Relaxed point defects in Pt2Si (I4/mmm)

Each is one defect in a periodic cell, named by the atoms that it adds and removes. Nearby atoms may have rearranged, and its site needn't be the most stable one. Unless it was free, the lattice is the bulk crystal's, which may come from another functional.

One interstitial C atom (CPt32Si16), relaxed in r2SCAN with the lattice free:
49
Lattice="-7.8849 0.0303 6.0521 0.0303 -7.8849 6.0521 7.8849 -0.0303 6.0521" pbc="T T T"
Pt -0.029 -1.972 1.61
Si -1.999 -1.94 3.079
Si 1.958 -1.93 3.091
Pt 3.94 -1.974 4.54
Pt 5.89 -0.025 4.54
Pt -0.007 -5.91 4.615
Pt -2.009 -3.919 4.586
Pt 1.972 -3.932 4.615
Pt -0.02 -1.93 4.586
Si -0.032 -3.906 6.048
Si -3.948 0.009 6.048
Pt -0.007 -5.91 7.48
Pt -2.009 -3.919 7.509
Pt 1.972 -3.932 7.48
Pt -0.02 -1.93 7.509
Pt -5.939 0.01 7.539
Pt 3.94 -1.974 7.555
Pt -3.973 -1.942 7.568
Pt 5.89 -0.025 7.555
Pt 5.918 -3.941 7.662
Pt -5.872 -3.922 7.799
Si 2.015 -5.954 8.973
Si -2.009 -5.896 9.005
Si -1.999 -1.94 9.017
Si 1.958 -1.93 9.005
Si 5.876 -5.927 9.143
Si -5.87 -5.924 9.175
Pt 0.013 -5.952 10.349
Pt 2.013 -3.952 10.349
Pt -1.967 -3.91 10.486
Pt -0.029 -1.972 10.486
Pt -1.967 -7.851 10.58
Pt 1.994 -7.877 10.596
Pt -3.918 -5.885 10.609
Pt 3.938 -5.932 10.596
Pt 3.912 -1.972 10.58
Pt 1.946 -0.02 10.609
Si 3.959 -7.897 12.1
Si 0.007 -7.75 12.1
Si 0.533 -4.472 12.1
Si -3.89 -3.902 12.1
Si 3.811 -3.945 12.1
C -0.727 -3.212 12.1
Si -0.037 -0.049 12.1
Pt -1.967 -7.851 13.62
Pt 1.994 -7.877 13.604
Pt -3.918 -5.885 13.591
Pt 3.938 -5.933 13.604
Pt 0.013 -5.952 13.851
